Relaxed point defects in AlTa2N3 (P63/mmc)

Each is one defect in a periodic cell, named by the atoms that it adds and removes. Nearby atoms may have rearranged, and its site needn't be the most stable one. Unless it was free, the lattice is the bulk crystal's, which may come from another functional.

One N vacancy (Al18N53Ta36), relaxed in r2SCAN:
107
Lattice="-8.7662 0 0 4.3831 -7.5918 0 0 0 16.0157" pbc="T T T"
Al 0 -5.062 0.007
Al -4.383 -2.527 0.003
Al -1.461 -2.53 0.007
Al 1.461 -2.53 0.007
Al -5.841 -0.002 0.003
Al -2.925 -0.002 0.003
N -1.456 -5.905 1.125
N 1.456 -5.905 1.125
N -5.846 -3.369 1.125
N -2.92 -3.369 1.125
N 0 -3.374 1.125
N -7.302 -0.848 1.125
N -4.383 -0.844 1.123
N -1.464 -0.848 1.125
Ta -2.918 -6.751 2.553
Ta 2.918 -6.751 2.553
Ta 0 -6.748 2.568
Ta -4.383 -4.213 2.553
Ta -1.468 -4.222 2.568
Ta 1.468 -4.222 2.568
Ta -5.845 -1.687 2.568
Ta -2.922 -1.687 2.568
Ta 0 -1.679 2.568
N -4.383 -5.905 3.997
N -1.46 -5.902 4.004
N 1.46 -5.902 4.004
N -5.848 -3.375 4.004
N -2.919 -3.375 4.004
N 0 -3.374 3.998
N -7.307 -0.846 4.004
N -4.383 -0.844 4.005
N -1.459 -0.846 4.004
Ta -2.925 -6.747 5.433
Ta 0 -6.748 5.438
Ta 2.925 -6.747 5.433
Ta -4.383 -4.221 5.433
Ta -1.46 -4.217 5.44
Ta 1.46 -4.217 5.44
Ta -5.844 -1.687 5.438
Ta -2.922 -1.687 5.438
Ta 0 -1.688 5.44
N -4.383 -5.905 6.879
N -1.462 -5.906 6.878
N 1.462 -5.906 6.878
N -5.842 -3.374 6.878
N -2.924 -3.374 6.878
N 0 -3.374 6.884
N -7.304 -0.841 6.878
N -4.383 -0.844 6.882
N -1.462 -0.841 6.878
Al -2.922 -5.061 8.004
Al 0 -5.061 8.005
Al 2.922 -5.061 8.004
Al -4.383 -2.531 8.004
Al -1.461 -2.531 8.005
Al 1.461 -2.531 8.005
Al -5.844 0 8.004
Al -2.922 0 8.004
Al 0 0 8.004
N -2.922 -6.748 9.138
N 0 -6.748 9.138
N 2.922 -6.748 9.138
N -4.383 -4.218 9.138
N -1.462 -4.218 9.138
N 1.462 -4.218 9.138
N -5.845 -1.687 9.138
N -2.922 -1.687 9.138
N 0 -1.686 9.138
Ta -4.383 -5.905 10.578
Ta -1.461 -5.905 10.576
Ta 1.461 -5.905 10.576
Ta -5.844 -3.374 10.576
Ta -2.922 -3.374 10.576
Ta 0 -3.374 10.575
Ta -7.305 -0.843 10.576
Ta -4.383 -0.844 10.575
Ta -1.461 -0.843 10.576
N -2.924 -6.747 12.017
N 0 -6.748 12.016
N 2.924 -6.747 12.017
N -4.383 -4.22 12.017
N -1.462 -4.218 12.015
N 1.462 -4.218 12.015
N -5.844 -1.687 12.016
N -2.922 -1.687 12.016
N 0 -1.686 12.015
Ta 0 -3.374 13.449
Ta -4.383 -5.905 13.457
Ta -1.461 -5.904 13.451
Ta 1.461 -5.904 13.451
Ta -5.844 -3.375 13.451
Ta -2.922 -3.375 13.451
Ta -7.306 -0.843 13.451
Ta -4.383 -0.844 13.451
Ta -1.46 -0.843 13.451
N -2.936 -6.74 14.918
N 0 -6.747 14.888
N 2.936 -6.74 14.918
N -4.383 -4.233 14.918
N -1.456 -4.215 14.887
N 1.456 -4.215 14.887
N -5.845 -1.687 14.888
N -2.921 -1.687 14.888
N 0 -1.693 14.887
Al -2.874 -5.033 16.009
Al 2.874 -5.033 16.009
Al 0 -0.056 16.009
